Relaxed structures: amorphous Co72P16B12

A learned potential made each cell by melting and quenching, and DFT then relaxed it at 0 K.

A cell of the glass, with its volume free (12 B, 72 Co and 16 P atoms), relaxed in r2SCAN:
100
Lattice="10.0999 0 0 0 10.0999 0 0 0 10.0999" pbc="T T T"
Co 9.48 2.199 0.044
B 2.242 8.517 0.081
Co 5.235 3.304 0.351
Co 5.642 7.331 0.397
Co 3.058 1.956 0.477
P 9.545 4.34 0.556
B 6.144 5.134 0.574
Co 3.984 9.405 0.596
Co 6.457 9.871 0.567
Co 1.243 0.301 0.742
Co 0.456 8.002 0.717
P 7.735 8.013 0.688
Co 8.974 9.788 0.724
Co 4.043 5.579 1.216
Co 1.918 4.036 1.35
Co 7.857 5.942 1.332
P 4.948 1.317 1.368
P 7.818 1.371 1.386
Co 7.613 3.475 1.376
Co 0.37 5.883 1.798
Co 2.436 7.555 1.943
P 4.457 8.035 2.241
P 1.958 2.219 2.475
Co 9.935 3.336 2.531
Co 5.946 4.924 2.546
Co 2.81 0.149 2.565
Co 8.892 7.816 2.631
Co 6.426 7.53 2.728
P 0.805 8.948 2.683
Co 5.392 9.895 2.804
P 2.252 5.44 2.913
Co 7.964 0.156 3.134
Co 0.348 0.897 3.135
Co 6.381 2.207 3.107
B 9.158 5.858 3.2
B 7.483 6.03 3.333
B 8.541 2.15 3.413
Co 3.58 3.653 3.48
Co 4.156 6.301 3.527
Co 8.015 4.165 3.93
Co 0.85 7.05 3.855
P 7.435 8.545 4.313
P 5.7 3.92 4.412
Co 0.247 4.834 4.36
P 4.078 0.269 4.455
B 9.033 0.819 4.624
Co 2.351 1.551 4.608
Co 2.31 8.99 4.696
Co 9.728 9.013 4.707
Co 9.988 2.569 4.923
Co 6.198 6.075 4.895
Co 5.001 8.265 4.851
Co 6.198 0.277 5.013
Co 2.397 5.227 5.087
Co 8.652 6.645 5.07
B 0.622 0.646 5.224
Co 7.593 2.079 5.324
Co 4.827 2.32 5.539
P 3.729 6.701 5.677
B 8.937 4.048 5.807
P 2.757 3.253 5.877
Co 1.231 7.18 6.094
Co 6.935 4.105 6.197
Co 4.562 4.66 6.421
Co 7.109 8.46 6.414
Co 8.883 0.365 6.625
Co 0.75 4.133 6.584
B 7.323 6.456 6.636
B 5.289 9.258 6.598
Co 1.162 9.475 6.717
Co 3.888 0.632 6.816
Co 1.193 1.763 6.931
Co 3.299 8.419 6.959
Co 5.314 6.984 7.167
Co 6.488 0.898 7.258
Co 9.233 7.814 7.282
Co 8.703 5.268 7.37
Co 8.748 2.632 7.537
B 6.446 5.297 7.673
Co 2.82 5.632 7.715
P 0.621 5.929 7.805
Co 5.845 3.122 7.996
Co 3.24 2.78 8.063
Co 1.241 7.948 8.526
Co 5.378 9.03 8.582
Co 7.77 9.538 8.567
Co 10.071 0.081 8.672
Co 7.309 7.035 8.705
Co 2.638 10.051 8.756
Co 0.969 4.002 9.033
Co 5.013 5.375 9.025
Co 4.906 1.153 9.135
P 1.328 1.806 9.142
Co 3.704 7.46 9.137
Co 7.252 1.79 9.329
Co 7.489 4.391 9.275
B 9.303 8.329 9.27
Co 9.505 6.244 9.538
P 3.216 4.216 9.72
Co 1.925 6.157 10.044

A cell of the glass, with its volume free (12 B, 72 Co and 16 P atoms), relaxed in r2SCAN:
100
Lattice="10.056 0 0 0 10.056 0 0 0 10.056" pbc="T T T"
Co 2.001 1.194 0.121
B 2.837 9.103 0.061
Co 8.372 1.764 0.28
Co 6.413 4.407 0.323
P 2.08 6.032 0.345
Co 9.295 4.136 0.387
B 0.27 2.205 0.469
P 6.16 2.108 0.772
Co 8.367 8.815 0.819
Co 3.995 4.973 1.015
Co 9.933 6.544 0.977
Co 3.677 7.489 1.016
B 5.628 6.317 1.198
Co 4.422 0.556 1.319
Co 5.997 8.37 1.32
Co 0.072 0.461 1.591
Co 2.83 2.726 1.7
B 7.956 5.07 1.662
Co 2.254 9.476 1.87
P 0.425 8.347 2.089
Co 6.865 0.399 2.207
Co 7.612 3.094 2.188
Co 0.197 2.849 2.316
B 9.635 4.94 2.266
Co 1.689 4.965 2.299
Co 7.588 6.951 2.387
B 1.703 1.303 2.499
Co 5.08 2.544 2.541
Co 6.036 4.859 2.663
P 4.176 8.918 2.798
P 8.659 1.286 2.94
Co 2.39 7.197 3.032
Co 4.787 6.764 3.062
P 3.797 4.245 3.203
Co 8.75 9.077 3.296
Co 0.042 6.628 3.44
Co 8.194 4.955 3.793
Co 2.039 3.001 3.927
Co 6.417 8.509 3.907
Co 2.936 0.622 3.997
Co 5.256 0.583 3.996
Co 0.465 0.962 4.093
P 0.366 4.309 4.098
B 6.506 6.313 4.126
Co 6.557 3.158 4.367
Co 8.874 2.727 4.581
Co 7.464 0.655 4.83
Co 4.274 2.663 4.807
Co 8.208 7.229 4.777
P 3.189 6.323 4.941
Co 4.11 8.416 4.947
Co 4.997 5.021 4.972
Co 1.484 8.102 4.996
P 9.723 9.361 5.303
B 2.575 1.933 5.604
B 5.852 1.738 5.711
B 5.915 9.333 5.743
P 7.226 5.038 5.808
P 10.047 6.692 5.758
Co 0.758 2.59 6.046
Co 2.782 4.103 6.055
Co 9.484 4.64 6.06
Co 6.241 7.117 6.085
Co 1.579 0.218 6.178
Co 4.162 0.691 6.278
Co 7.917 8.88 6.501
Co 9.109 1.05 6.596
Co 7.433 2.858 6.567
Co 1.831 6.245 6.736
P 2.748 8.422 6.712
Co 4.305 6.155 7.002
Co 4.802 3.383 7.06
Co 6.558 0.616 7.258
Co 8.423 6.535 7.316
Co 0.331 8.307 7.339
Co 4.858 8.576 7.332
P 1.032 4.06 7.637
Co 2.54 2.225 7.787
Co 6.399 5.097 7.846
P 0.814 0.437 8.186
B 8.09 1.801 8.264
Co 8.464 4.178 8.313
Co 2.88 9.874 8.309
P 4.717 1.014 8.442
Co 3.034 4.833 8.547
Co 0.002 2.336 8.608
Co 6.894 8.124 8.562
Co 2.792 7.419 8.741
Co 8.764 9.866 8.662
Co 6.372 2.659 8.772
Co 0.585 5.831 8.78
B 4.922 4.386 8.992
P 9.203 7.565 9.112
Co 5.09 6.533 9.274
Co 4.729 8.987 9.538
Co 4.054 2.712 9.717
Co 6.653 0.193 9.768
Co 0.838 8.876 9.842
Co 1.609 3.709 9.995
Co 7.551 6.359 10.026

A cell of the glass, with its volume free (12 B, 72 Co and 16 P atoms), relaxed in r2SCAN:
100
Lattice="10.0789 0 0 0 10.0789 0 0 0 10.0789" pbc="T T T"
Co 0.306 5.067 0.145
Co 9.845 7.731 0.201
B 2.201 3.963 0.27
Co 8.23 1.62 0.44
Co 0.218 0.101 0.574
B 8.424 9.487 0.616
Co 0.552 2.703 0.824
P 8.083 6.327 0.877
Co 2.929 2.274 0.964
P 1.668 6.657 1.105
Co 5.471 1.982 1.293
Co 6.028 4.706 1.338
Co 3.827 5.506 1.254
Co 2.627 9.794 1.336
Co 5.778 7.136 1.409
Co 8.472 3.911 1.535
Co 6.646 9.928 1.632
P 4.582 9.028 1.777
Co 1.718 4.508 2.2
Co 8.227 8.099 2.185
B 9.371 2.241 2.296
Co 9.914 6.132 2.288
Co 0.664 8.595 2.348
Co 8.919 0.254 2.433
Co 1.063 1.084 2.543
Co 3.101 7.548 2.52
Co 4.259 3.454 2.808
P 3.144 1.486 2.94
Co 7.507 5.914 2.922
Co 7.388 1.997 3.02
B 3.116 5.571 3.26
P 6.531 3.955 3.425
Co 5.336 1.005 3.532
Co 5.128 5.692 3.475
B 7.448 9.487 3.502
Co 5.696 8.558 3.569
Co 9.482 4.013 3.681
Co 1.49 3.021 4.023
Co 3.478 9.58 3.981
Co 9.44 1.641 4.296
Co 1.33 5.737 4.404
P 9.186 6.181 4.38
Co 1.552 8.374 4.448
Co 9.467 9.381 4.513
Co 3.353 4.341 4.809
Co 3.544 6.973 4.826
Co 7.754 7.812 4.771
Co 1.394 0.724 4.914
Co 3.524 1.864 5.03
P 5.745 7.035 5.098
Co 6.846 0.319 5.161
Co 7.167 5.273 5.209
Co 5.641 2.898 5.252
Co 8.05 3.025 5.485
B 3.079 0.014 6.013
B 2.22 3.142 6.031
B 1.937 6.862 5.966
Co 10.057 7.358 5.956
Co 4.827 8.827 6.028
Co 0.312 2.651 6.173
Co 4.948 5.225 6.165
Co 9.62 4.873 6.258
B 2.785 8.368 6.271
Co 8.787 0.759 6.507
P 8.415 8.636 6.736
Co 2.254 5.047 6.829
Co 0.888 9.521 6.785
Co 4.791 0.95 6.85
P 6.836 1.81 6.913
Co 3.935 3.204 7.115
Co 6.631 7.193 7.086
Co 2.286 1.478 7.152
P 7.753 5.279 7.299
Co 3.862 6.919 7.398
Co 6.686 9.668 7.708
Co 6.158 3.918 7.809
Co 8.557 2.94 7.931
Co 1.595 7.461 7.895
P 0.136 1.359 8.042
B 4.152 4.923 8.034
Co 3.24 9.399 8.031
Co 8.99 6.958 8.119
P 0.582 5.583 8.152
Co 1.013 3.394 8.498
P 5.204 8.173 8.504
Co 8.975 9.615 8.716
P 3.891 1.558 8.888
Co 6.093 1.659 8.923
Co 2.65 5.541 9.256
Co 5.38 6.016 9.301
Co 1.821 1.075 9.407
Co 7.894 4.963 9.396
P 1.647 8.903 9.577
B 7.091 0.091 9.665
B 9.245 3.458 9.714
Co 4.398 3.694 9.68
Co 7.227 8.066 9.709
Co 5.003 9.826 9.867
P 6.791 3.293 9.998
Co 3.501 7.731 10.058
